Relaxed point defects in CdAl4P4Se (R3m)

Each is one defect in a periodic cell, named by the atoms that it adds and removes. Nearby atoms may have rearranged, and its site needn't be the most stable one. Unless it was free, the lattice is the bulk crystal's, which may come from another functional.

S in place of one P atom (Al28Cd7P27SSe7, charge -1), relaxed in r2SCAN:
70
Lattice="-7.8453 -6.7942 0 1.9613 -10.1913 0 0 -2.2647 16.3843" pbc="T T T"
Cd 1.006 -10.749 0.357
P -3.863 -13.523 2.474
P -5.899 -10.138 2.495
P -1.99 -10.124 2.483
P 0.093 -6.818 2.483
P -3.849 -6.742 2.455
P -1.911 -3.435 2.503
S -5.599 -16.853 2.801
Al 0.084 -11.262 2.931
Al -3.914 -11.259 3.236
Al -1.91 -7.89 3.221
Al -3.877 -4.501 3.242
Al 0.031 -4.548 3.243
Al -5.757 -14.619 3.324
Al -5.703 -7.905 3.331
P 0.05 -11.295 5.459
P -3.889 -11.302 5.62
P -1.919 -7.906 5.606
P -3.883 -4.511 5.616
P 0.037 -4.513 5.627
P -5.84 -14.668 5.675
P -5.819 -7.911 5.679
Al -1.888 -12.419 6.316
Al 0.043 -9.072 6.336
Al 0.013 -2.23 6.341
Al -3.873 -15.824 6.397
Al -5.842 -12.413 6.416
Al -3.86 -9.047 6.393
Al -1.922 -5.652 6.38
P -1.932 -12.433 8.709
P 0.032 -9.066 8.722
P 0.007 -2.244 8.73
P -3.891 -15.832 8.773
P -5.858 -12.423 8.782
P -3.891 -9.041 8.76
P -1.945 -5.662 8.763
Al -5.849 -16.976 9.52
Al -3.884 -13.564 9.52
Al -5.864 -10.152 9.517
Al -1.932 -10.182 9.501
Al 0.027 -6.805 9.497
Al -1.947 -3.387 9.501
Al -3.905 -6.791 9.558
P -5.865 -16.974 11.894
P -3.904 -13.582 11.901
P -5.881 -10.166 11.886
P -1.963 -10.186 11.865
P -3.934 -6.805 11.948
P 0.002 -6.811 11.869
P -1.962 -3.397 11.874
Al -3.924 -11.314 12.637
Al 0.005 -11.31 12.608
Al 0.016 -4.544 12.599
Al -5.875 -14.714 12.657
Al -1.947 -14.724 12.678
Al -1.954 -7.936 12.655
Al -5.902 -7.934 12.768
Se 0.036 -4.584 14.948
Se -3.911 -11.282 15.025
Se 0.004 -11.276 14.956
Se -2.006 -7.97 15.049
Se -1.997 -14.759 15.066
Se -5.861 -14.683 15.054
Se -6.22 -8.113 15.135
Cd -3.955 -16.02 16.34
Cd -4.084 -8.988 16.331
Cd -5.876 -12.401 16.368
Cd -1.962 -12.431 16.352
Cd 0.018 -9.07 16.354
Cd -1.925 -5.694 16.369

S in place of one P atom (Al64Cd16P63SSe16, charge +1), relaxed in r2SCAN:
160
Lattice="-15.6905 0 0 -7.8453 -13.5884 0 -7.8453 4.5295 16.3843" pbc="T T T"
P -21.576 -10.212 2.48
P -17.648 -10.193 2.49
P -13.732 -10.189 2.49
P -9.809 -10.209 2.481
P -19.616 -6.793 2.487
P -15.694 -6.802 2.49
P -11.766 -6.795 2.487
P -7.844 -6.798 2.486
P -17.635 -3.391 2.48
P -13.745 -3.391 2.481
P -9.809 -3.4 2.485
P -5.881 -3.396 2.486
S -15.691 -0.001 2.486
P -11.782 0.008 2.48
P -7.849 -0.004 2.487
P -3.908 0.007 2.481
Al -19.603 -11.318 3.244
Al -15.689 -11.328 3.238
Al -11.78 -11.319 3.244
Al -21.579 -7.926 3.235
Al -17.658 -7.928 3.238
Al -13.727 -7.924 3.238
Al -9.801 -7.924 3.235
Al -19.617 -4.526 3.235
Al -15.69 -4.546 3.244
Al -11.764 -4.528 3.236
Al -7.843 -4.53 3.232
Al -9.808 -1.141 3.235
Al -5.885 -1.137 3.236
Al -23.539 -11.267 3.259
Al -17.701 -1.162 3.259
Al -13.678 -1.163 3.259
P -23.536 -11.341 5.616
P -19.607 -11.322 5.619
P -15.691 -11.325 5.619
P -11.772 -11.322 5.619
P -21.577 -7.928 5.613
P -17.653 -7.926 5.619
P -13.728 -7.927 5.619
P -9.806 -7.927 5.612
P -19.613 -4.528 5.612
P -15.69 -4.536 5.619
P -11.766 -4.529 5.614
P -7.844 -4.53 5.611
P -17.636 -1.124 5.617
P -13.744 -1.124 5.616
P -9.808 -1.134 5.613
P -5.883 -1.134 5.613
Al -23.537 -9.054 6.368
Al -19.614 -9.054 6.376
Al -15.691 -9.059 6.373
Al -11.767 -9.055 6.377
Al -21.575 -5.661 6.373
Al -17.656 -5.663 6.377
Al -13.724 -5.664 6.376
Al -9.803 -5.661 6.374
Al -19.617 -2.267 6.368
Al -15.69 -2.281 6.386
Al -11.764 -2.267 6.369
Al -7.845 -2.267 6.373
Al -17.665 1.14 6.385
Al -13.715 1.141 6.385
Al -9.802 1.129 6.377
Al -5.887 1.129 6.376
P -23.535 -9.061 8.745
P -19.612 -2.264 8.745
P -11.77 -2.264 8.746
P -19.61 -9.06 8.753
P -15.691 -9.059 8.752
P -11.771 -9.061 8.755
P -21.571 -5.664 8.753
P -17.649 -5.664 8.755
P -13.731 -5.665 8.753
P -9.809 -5.664 8.753
P -15.69 -2.265 8.758
P -7.845 -2.262 8.752
P -17.652 1.132 8.757
P -13.729 1.132 8.757
P -9.806 1.135 8.755
P -5.885 1.135 8.754
Al -25.497 -10.188 9.509
Al -21.573 -10.188 9.509
Al -17.65 -10.189 9.515
Al -13.733 -10.19 9.515
Al -23.535 -6.794 9.505
Al -19.611 -6.795 9.512
Al -15.69 -6.797 9.515
Al -11.77 -6.796 9.512
Al -21.575 -3.397 9.506
Al -17.654 -3.398 9.509
Al -13.727 -3.4 9.508
Al -9.806 -3.397 9.505
Al -19.616 -0.001 9.508
Al -15.69 0 9.515
Al -11.765 -0.001 9.509
Al -7.845 0.002 9.512
P -25.494 -10.192 11.891
P -21.573 -10.193 11.891
P -17.648 -10.19 11.903
P -13.73 -10.19 11.903
P -23.534 -6.794 11.889
P -19.614 -6.793 11.898
P -15.689 -6.797 11.903
P -11.764 -6.793 11.898
P -21.574 -3.397 11.889
P -17.65 -3.396 11.891
P -13.729 -3.397 11.891
P -9.805 -3.398 11.889
P -19.611 0 11.89
P -15.689 0 11.895
P -11.768 0 11.891
P -7.845 -0.003 11.898
Al -25.493 -7.928 12.637
Al -21.576 -7.928 12.637
Al -17.653 -7.925 12.639
Al -13.726 -7.925 12.639
Al -23.534 -4.529 12.636
Al -19.612 -4.525 12.637
Al -15.689 -4.527 12.635
Al -11.767 -4.525 12.637
Al -21.57 -1.133 12.637
Al -17.65 -1.131 12.64
Al -13.728 -1.132 12.641
Al -9.808 -1.134 12.637
Al -19.609 2.264 12.635
Al -15.688 2.265 12.641
Al -11.768 2.263 12.635
Al -7.844 2.263 12.639
Se -25.488 -7.917 15.033
Se -21.582 -7.918 15.032
Se -27.446 -4.525 15.033
Se -23.535 -4.529 15.032
Se -19.625 -4.526 15.033
Se -15.691 -4.523 15.031
Se -25.492 -1.144 15.033
Se -21.577 -1.143 15.033
Se -17.654 -1.133 15.035
Se -13.726 -1.134 15.035
Se -19.606 2.264 15.031
Se -15.688 2.268 15.035
Se -11.77 2.261 15.032
Se -29.384 -7.905 15.056
Se -17.687 -7.905 15.056
Se -23.533 2.225 15.056
Cd -15.691 -9.059 16.244
Cd -25.491 -5.658 16.379
Cd -21.582 -5.659 16.379
Cd -17.66 -5.622 16.369
Cd -13.724 -5.621 16.369
Cd -23.536 -2.273 16.379
Cd -19.612 -2.265 16.376
Cd -15.691 -2.256 16.374
Cd -11.769 -2.263 16.377
Cd -21.542 1.108 16.369
Cd -17.644 1.128 16.374
Cd -13.736 1.127 16.374
Cd -9.835 1.107 16.369
Cd -19.577 4.516 16.369
Cd -15.692 4.528 16.376
Cd -11.806 4.513 16.369

S in place of one P atom (Al28Cd7P27SSe7, charge +1), relaxed in HSE06:
70
Lattice="-7.8453 -6.7942 0 1.9613 -10.1913 0 0 -2.2647 16.3843" pbc="T T T"
S -5.884 -16.986 2.505
P -3.925 -13.598 2.486
P -5.889 -10.188 2.487
P -1.955 -10.191 2.487
P -3.929 -6.783 2.489
P -0.005 -6.81 2.489
P -1.946 -3.396 2.49
Al -3.918 -11.328 3.249
Al -5.882 -14.667 3.268
Al -0.043 -11.355 3.267
Al -5.826 -7.957 3.267
Al -1.965 -7.932 3.256
Al -3.914 -4.522 3.254
Al 0.012 -4.541 3.255
P -5.884 -14.734 5.623
P -3.923 -11.324 5.622
P 0.015 -11.314 5.621
P -5.898 -7.92 5.622
P -1.968 -7.926 5.628
P -3.92 -4.523 5.626
P -0.001 -4.534 5.627
Al -3.909 -15.85 6.39
Al -5.878 -12.457 6.382
Al -1.955 -12.453 6.382
Al -3.921 -9.063 6.385
Al -0.005 -9.054 6.394
Al -1.96 -5.664 6.391
Al 0.004 -2.277 6.393
P -3.922 -15.853 8.764
P -5.88 -12.46 8.759
P -1.957 -12.454 8.758
P -3.926 -9.062 8.762
P 0.001 -9.056 8.768
P -1.964 -5.662 8.767
P 0 -2.268 8.767
Al -5.879 -16.989 9.521
Al -3.914 -13.589 9.519
Al -5.88 -10.197 9.522
Al -1.956 -10.193 9.519
Al -3.92 -6.799 9.521
Al 0.005 -6.792 9.521
Al -1.957 -3.399 9.525
P -5.881 -16.99 11.908
P -3.92 -13.59 11.903
P -5.884 -10.193 11.909
P -1.961 -10.191 11.904
P -3.922 -6.798 11.906
P 0.002 -6.795 11.906
P -1.958 -3.397 11.912
Al -5.877 -14.723 12.637
Al -1.956 -14.725 12.638
Al -3.916 -11.328 12.637
Al 0.005 -11.325 12.642
Al -5.878 -7.931 12.644
Al -1.955 -7.929 12.642
Al 0.006 -4.533 12.645
Se -5.881 -14.721 15.039
Se -1.959 -14.717 15.04
Se -3.924 -11.324 15.039
Se -1.961 -7.924 15.043
Se -0.024 -11.303 15.059
Se -5.857 -7.913 15.06
Se -0.002 -4.556 15.061
Cd 0.001 -2.263 16.259
Cd -3.921 -15.831 16.369
Cd -5.862 -12.467 16.368
Cd -1.978 -12.468 16.369
Cd -3.898 -9.077 16.372
Cd 0.004 -9.03 16.372
Cd -1.984 -5.672 16.373

S in place of one P atom (Al28Cd7P27SSe7, charge -1), relaxed in HSE06:
70
Lattice="-7.8453 -6.7942 0 1.9613 -10.1913 0 0 -2.2647 16.3843" pbc="T T T"
Cd 1.023 -10.718 0.348
P -3.859 -13.525 2.466
P -5.895 -10.135 2.497
P -1.995 -10.136 2.489
P 0.087 -6.827 2.484
P -3.853 -6.747 2.457
P -1.912 -3.449 2.495
S -5.609 -16.847 2.807
Al 0.076 -11.278 2.926
Al -3.922 -11.265 3.246
Al -1.915 -7.898 3.226
Al 0.036 -4.552 3.245
Al -3.88 -4.506 3.248
Al -5.752 -14.611 3.335
Al -5.709 -7.903 3.343
P 0.048 -11.297 5.446
P -3.89 -11.31 5.63
P -1.919 -7.903 5.615
P -3.884 -4.507 5.626
P 0.039 -4.513 5.632
P -5.842 -14.668 5.688
P -5.82 -7.916 5.691
Al -1.882 -12.415 6.322
Al 0.042 -9.078 6.332
Al 0.007 -2.229 6.34
Al -3.872 -15.825 6.396
Al -5.843 -12.414 6.429
Al -3.858 -9.053 6.394
Al -1.921 -5.648 6.383
P -1.926 -12.433 8.717
P 0.029 -9.066 8.719
P 0.009 -2.242 8.731
P -3.889 -15.834 8.772
P -5.863 -12.427 8.797
P -3.89 -9.043 8.763
P -1.945 -5.656 8.767
Al -5.85 -16.973 9.516
Al -3.882 -13.564 9.516
Al -5.864 -10.153 9.518
Al -1.931 -10.18 9.504
Al 0.022 -6.808 9.498
Al -1.941 -3.385 9.511
Al -3.901 -6.791 9.554
P -5.855 -16.976 11.89
P -3.906 -13.582 11.897
P -5.879 -10.162 11.889
P -1.967 -10.18 11.867
P -3.933 -6.802 11.942
P 0.004 -6.812 11.87
P -1.955 -3.395 11.886
Al -3.924 -11.315 12.632
Al 0.006 -11.302 12.592
Al 0.023 -4.546 12.6
Al -5.872 -14.717 12.65
Al -1.946 -14.722 12.667
Al -1.953 -7.93 12.652
Al -5.892 -7.931 12.766
Se -0.004 -11.267 14.941
Se -5.858 -14.688 15.048
Se -3.908 -11.289 15.022
Se -2.007 -7.962 15.045
Se 0.035 -4.572 14.952
Se -2.002 -14.758 15.054
Se -6.227 -8.117 15.126
Cd -3.956 -16.023 16.325
Cd 0.016 -9.065 16.347
Cd -4.087 -8.988 16.32
Cd -5.87 -12.403 16.365
Cd -1.957 -12.441 16.352
Cd -1.936 -5.687 16.359

Si in place of one P atom (Al28Cd7P27Se7Si, charge +1, atomic moments summing to 0.9 μB), loosely relaxed in r2SCAN:
70
Lattice="-7.8453 -6.7942 0 1.9613 -10.1913 0 0 -2.2647 16.3843" pbc="T T T"
Si -5.913 -16.982 2.397
P -3.909 -13.582 2.471
P -5.898 -10.199 2.471
P -1.963 -10.194 2.479
P -3.899 -6.774 2.47
P 0.01 -6.81 2.48
P -1.949 -3.421 2.474
Al -5.859 -14.624 3.323
Al -0.08 -11.384 3.307
Al -3.928 -11.315 3.251
Al -5.775 -7.964 3.307
Al -1.951 -7.931 3.251
Al -3.922 -4.521 3.253
Al 0.004 -4.532 3.258
P -3.929 -11.318 5.624
P -1.969 -7.922 5.623
P -3.923 -4.522 5.623
P -0.004 -4.531 5.628
P -5.885 -14.71 5.673
P -0.013 -11.329 5.662
P -5.893 -7.918 5.656
Al -3.91 -15.839 6.409
Al -1.976 -12.461 6.406
Al -5.885 -12.44 6.408
Al -3.912 -9.061 6.398
Al -0.01 -9.057 6.397
Al -1.963 -5.66 6.388
Al -0.007 -2.275 6.404
P -3.92 -15.85 8.776
P -5.884 -12.453 8.774
P -1.971 -12.456 8.775
P -3.924 -9.056 8.769
P -0.004 -9.059 8.766
P -1.959 -5.661 8.758
P -0.002 -2.266 8.773
Al -5.881 -16.984 9.52
Al -3.924 -13.589 9.538
Al -5.88 -10.192 9.525
Al -1.96 -10.192 9.523
Al -3.913 -6.791 9.522
Al 0.002 -6.797 9.52
Al -1.963 -3.401 9.519
P -5.882 -16.985 11.898
P -3.922 -13.59 11.917
P -5.88 -10.191 11.901
P -1.966 -10.191 11.902
P -3.915 -6.792 11.9
P 0 -6.8 11.897
P -1.964 -3.4 11.896
Al -5.882 -14.724 12.642
Al -1.956 -14.724 12.645
Al -3.919 -11.326 12.647
Al 0.004 -11.326 12.623
Al -5.875 -7.925 12.621
Al -1.955 -7.929 12.642
Al 0.004 -4.536 12.618
Se -5.887 -14.714 15.043
Se -1.963 -14.735 15.046
Se -3.904 -11.327 15.049
Se 0.001 -11.327 15.014
Se -5.866 -7.923 15.01
Se -1.946 -7.931 15.044
Se 0 -4.548 15.004
Cd -7.827 -9.076 16.308
Cd -3.937 -15.869 16.359
Cd -1.938 -12.474 16.366
Cd -5.882 -12.442 16.356
Cd -3.918 -9.057 16.357
Cd 0.016 -9.081 16.367
Cd -1.949 -5.661 16.361

Si in place of one P atom (Al28Cd7P27Se7Si, atomic moments summing to 0.4 μB), loosely relaxed in r2SCAN:
70
Lattice="-7.8453 -6.7942 0 1.9613 -10.1913 0 0 -2.2647 16.3843" pbc="T T T"
Cd -3.915 -13.565 0.004
Cd -5.866 -10.193 0.005
Cd -1.94 -10.186 0.008
Cd -3.918 -6.802 0.009
Cd -1.953 -3.413 0.005
P -5.893 -17.008 2.474
P -3.934 -13.595 2.491
P -5.892 -10.2 2.495
P -1.973 -10.2 2.501
P -3.932 -6.804 2.497
P -0.013 -6.803 2.486
P -1.975 -3.407 2.492
Al -5.892 -14.748 3.202
Al -3.933 -11.338 3.244
Al -0.004 -11.335 3.233
Al -5.89 -7.938 3.237
Al -1.967 -7.937 3.24
Al -3.933 -4.539 3.233
Al -0.01 -4.539 3.228
P -5.896 -14.775 5.569
P -3.941 -11.338 5.632
P -0.005 -11.335 5.614
P -5.891 -7.936 5.62
P -1.978 -7.933 5.622
P -3.943 -4.53 5.612
P -0.028 -4.529 5.605
Al -5.927 -12.527 6.318
Al -3.928 -15.863 6.377
Al -1.963 -12.462 6.378
Al -3.935 -9.073 6.389
Al -0.012 -9.071 6.364
Al -1.98 -5.664 6.366
Al 0 -2.271 6.388
P 0 -9.04 8.746
P -2.015 -5.638 8.746
P -3.919 -15.855 8.758
Si -5.833 -12.437 8.757
P -1.902 -12.439 8.755
P -3.923 -9.059 8.772
P 0.002 -2.234 8.772
Al -5.883 -16.956 9.525
Al -3.841 -13.581 9.529
Al -1.956 -10.183 9.521
Al -3.942 -6.797 9.534
Al -0.085 -6.77 9.497
Al -1.935 -3.381 9.531
Al -5.901 -10.144 9.603
P -5.877 -16.97 11.909
P -3.896 -13.58 11.922
P -1.952 -10.181 11.904
P -3.915 -6.783 11.919
P 0.01 -6.771 11.889
P -1.95 -3.385 11.915
P -5.875 -10.154 11.971
Al -5.868 -14.704 12.643
Al -1.942 -14.71 12.67
Al -3.907 -11.315 12.662
Al 0.013 -11.312 12.654
Al -5.876 -7.897 12.69
Al -1.947 -7.918 12.65
Al 0.011 -4.515 12.666
Se -5.88 -14.712 15.041
Se 0.014 -11.319 15.047
Se -1.96 -7.932 15.042
Se -1.94 -14.715 15.06
Se -3.906 -11.324 15.058
Se -5.875 -7.905 15.079
Se 0.004 -4.544 15.057
Cd -7.838 -9.075 16.371
Cd 0.01 -9.055 16.379

Si in place of one P atom (Al64Cd16P63Se16Si, charge -1), relaxed in r2SCAN:
160
Lattice="-15.6905 0 0 -7.8453 -13.5884 0 -7.8453 4.5295 16.3843" pbc="T T T"
Cd -11.732 -13.58 0.021
Cd -21.584 -10.228 0.021
Cd -17.66 -10.199 0.007
Cd -13.718 -10.197 0.007
Cd -9.792 -10.226 0.021
Cd -19.611 -6.797 0.007
Cd -15.692 -6.784 0.008
Cd -11.772 -6.796 0.007
Cd -7.844 -6.805 0.012
Cd -17.63 -3.368 0.021
Cd -13.756 -3.369 0.021
Cd -9.815 -3.395 0.012
Cd -5.877 -3.393 0.012
Cd -15.691 0.002 0.023
Cd -11.803 0.003 0.021
Cd -7.844 0.002 0.006
P -21.563 -10.168 2.513
P -17.649 -10.195 2.504
P -13.728 -10.192 2.504
P -9.817 -10.168 2.513
P -19.612 -6.798 2.503
P -15.693 -6.798 2.504
P -11.77 -6.798 2.503
P -7.845 -6.796 2.506
P -17.672 -3.424 2.512
P -13.715 -3.42 2.512
P -9.807 -3.403 2.507
P -5.888 -3.4 2.507
Si -15.693 -0.004 2.492
P -11.738 -0.006 2.513
P -7.848 -0.001 2.502
P -3.953 -0.007 2.513
Al -23.534 -11.317 3.243
Al -19.615 -11.328 3.245
Al -15.688 -11.324 3.245
Al -11.763 -11.328 3.245
Al -21.567 -7.923 3.247
Al -17.651 -7.931 3.246
Al -13.731 -7.928 3.245
Al -9.813 -7.923 3.247
Al -19.617 -4.542 3.247
Al -15.692 -4.527 3.244
Al -11.768 -4.541 3.246
Al -7.846 -4.532 3.245
Al -17.663 -1.141 3.242
Al -13.72 -1.137 3.243
Al -9.797 -1.134 3.247
Al -5.895 -1.131 3.247
P -23.536 -11.308 5.647
P -19.613 -11.326 5.632
P -15.69 -11.327 5.631
P -11.766 -11.326 5.633
P -21.578 -7.923 5.635
P -17.652 -7.926 5.632
P -13.727 -7.927 5.631
P -9.802 -7.924 5.635
P -19.618 -4.529 5.635
P -15.69 -4.529 5.632
P -11.761 -4.53 5.634
P -7.845 -4.531 5.63
P -17.666 -1.143 5.646
P -13.713 -1.142 5.646
P -9.804 -1.139 5.635
P -5.886 -1.14 5.635
Al -23.535 -9.06 6.405
Al -19.616 -9.06 6.384
Al -15.689 -9.06 6.384
Al -11.762 -9.06 6.385
Al -21.576 -5.661 6.392
Al -17.653 -5.658 6.386
Al -13.727 -5.658 6.383
Al -9.803 -5.662 6.393
Al -19.612 -2.266 6.405
Al -15.689 -2.257 6.385
Al -11.767 -2.266 6.405
Al -7.845 -2.269 6.393
Al -17.644 1.127 6.384
Al -13.734 1.128 6.385
Al -9.808 1.127 6.386
Al -5.88 1.127 6.384
P -23.535 -9.053 8.787
P -19.614 -9.059 8.765
P -15.69 -9.06 8.765
P -11.767 -9.06 8.767
P -21.577 -5.661 8.773
P -17.652 -5.662 8.767
P -13.728 -5.662 8.765
P -9.803 -5.661 8.775
P -19.619 -2.269 8.788
P -15.69 -2.266 8.774
P -11.761 -2.269 8.788
P -7.844 -2.27 8.774
P -17.652 1.132 8.773
P -13.728 1.132 8.774
P -9.806 1.131 8.767
P -5.883 1.13 8.766
Al -25.497 -10.192 9.532
Al -21.573 -10.192 9.533
Al -17.653 -10.192 9.523
Al -13.727 -10.193 9.524
Al -23.535 -6.791 9.542
Al -19.616 -6.793 9.522
Al -15.69 -6.793 9.524
Al -11.765 -6.793 9.522
Al -21.577 -3.4 9.542
Al -17.65 -3.398 9.533
Al -13.729 -3.398 9.532
Al -9.802 -3.399 9.542
Al -19.612 0.001 9.532
Al -15.69 0 9.529
Al -11.767 0 9.533
Al -7.844 -0.004 9.522
P -25.497 -10.192 11.915
P -21.573 -10.192 11.916
P -17.652 -10.192 11.9
P -13.728 -10.191 11.901
P -23.535 -6.792 11.923
P -19.62 -6.789 11.9
P -15.689 -6.793 11.901
P -11.759 -6.789 11.899
P -21.575 -3.398 11.923
P -17.649 -3.398 11.916
P -13.729 -3.397 11.915
P -9.803 -3.398 11.923
P -19.612 0.001 11.915
P -15.69 0 11.913
P -11.767 0.001 11.916
P -7.845 -0.009 11.899
Al -17.658 -7.922 12.642
Al -13.72 -7.921 12.642
Al -7.844 2.256 12.643
Al -25.497 -7.926 12.664
Al -21.572 -7.926 12.664
Al -23.534 -4.529 12.673
Al -19.611 -4.53 12.665
Al -15.688 -4.533 12.664
Al -11.766 -4.53 12.664
Al -21.574 -1.131 12.664
Al -17.651 -1.132 12.663
Al -13.728 -1.132 12.662
Al -9.804 -1.131 12.665
Al -19.616 2.267 12.663
Al -15.689 2.265 12.662
Al -11.763 2.267 12.664
Se -29.42 -7.929 15.014
Se -17.648 -7.927 15.013
Se -23.536 2.271 15.014
Se -25.506 -7.936 15.055
Se -21.563 -7.934 15.054
Se -27.468 -4.534 15.054
Se -23.533 -4.529 15.063
Se -19.598 -4.534 15.055
Se -15.687 -4.537 15.055
Se -25.499 -1.117 15.056
Se -21.572 -1.119 15.054
Se -17.648 -1.132 15.054
Se -13.73 -1.13 15.054
Se -19.618 2.266 15.054
Se -15.691 2.262 15.054
Se -11.763 2.27 15.055

Mg in place of one Al atom (Al27Cd7MgP28Se7, charge +1), relaxed in r2SCAN:
70
Lattice="-7.8453 -6.7942 0 1.9613 -10.1913 0 0 -2.2647 16.3843" pbc="T T T"
Cd -3.738 -7.069 0.032
Cd -2.049 -3.526 0.015
Cd 0.035 -0.188 0.006
Cd -2.027 -10.399 0.117
Cd -5.928 -10.102 0.086
P -3.951 -13.582 2.426
P -5.87 -16.999 2.495
P -5.89 -10.208 2.542
P -3.909 -6.819 2.504
P 0.017 -6.789 2.454
P -1.97 -3.4 2.496
P -1.962 -10.206 2.567
Al -5.879 -14.726 3.224
Al 0.026 -11.33 3.247
Al -1.941 -7.925 3.247
Al -3.941 -4.532 3.19
Al -3.919 -11.343 3.255
Al -5.875 -7.922 3.265
Al -0.018 -4.536 3.251
P -5.888 -14.678 5.614
P -3.935 -11.292 5.629
P 0.021 -11.277 5.623
P -5.874 -7.891 5.65
P -1.951 -7.879 5.63
P -3.951 -4.477 5.575
P -0.012 -4.483 5.641
Al -1.943 -12.402 6.337
Al -1.997 -5.601 6.35
Al -3.926 -15.808 6.37
Al -5.89 -12.416 6.39
Al -3.903 -9.024 6.388
Al 0.011 -9.016 6.38
Al 0.009 -2.211 6.406
P -1.919 -12.343 8.698
P -2.035 -5.544 8.715
P -3.903 -15.751 8.777
P -5.896 -12.376 8.771
P -3.91 -8.994 8.777
P -0.024 -8.947 8.788
P 0.007 -2.169 8.838
Al -5.883 -16.847 9.377
Al -3.853 -13.449 9.461
Al -0.083 -6.645 9.469
Al -5.857 -10.119 9.553
Al -1.955 -10.129 9.558
Al -3.925 -6.741 9.554
Al -1.982 -3.306 9.55
P -3.705 -13.417 11.778
P -0.226 -6.612 11.79
P 0.008 -13.497 11.939
P -5.878 -10.148 11.934
P -1.947 -10.101 11.949
P -3.981 -6.748 11.943
Mg -5.89 -14.38 12.07
P -5.909 -16.951 12.494
Al -3.889 -11.266 12.624
Al -0.012 -4.458 12.629
Al -1.934 -14.674 12.655
Al -2.001 -7.85 12.661
Al -0.108 -11.321 12.833
Al -5.827 -7.951 12.815
Se -5.863 -15.431 14.336
Se -3.946 -11.578 15.024
Se -0.031 -4.729 15.028
Se -2.025 -14.838 15.051
Se -1.89 -8.038 15.059
Se -0.077 -11.534 15.205
Se -5.745 -8.17 15.182
Cd -4.009 -16.02 16.307
Cd 0.114 -9.177 16.327
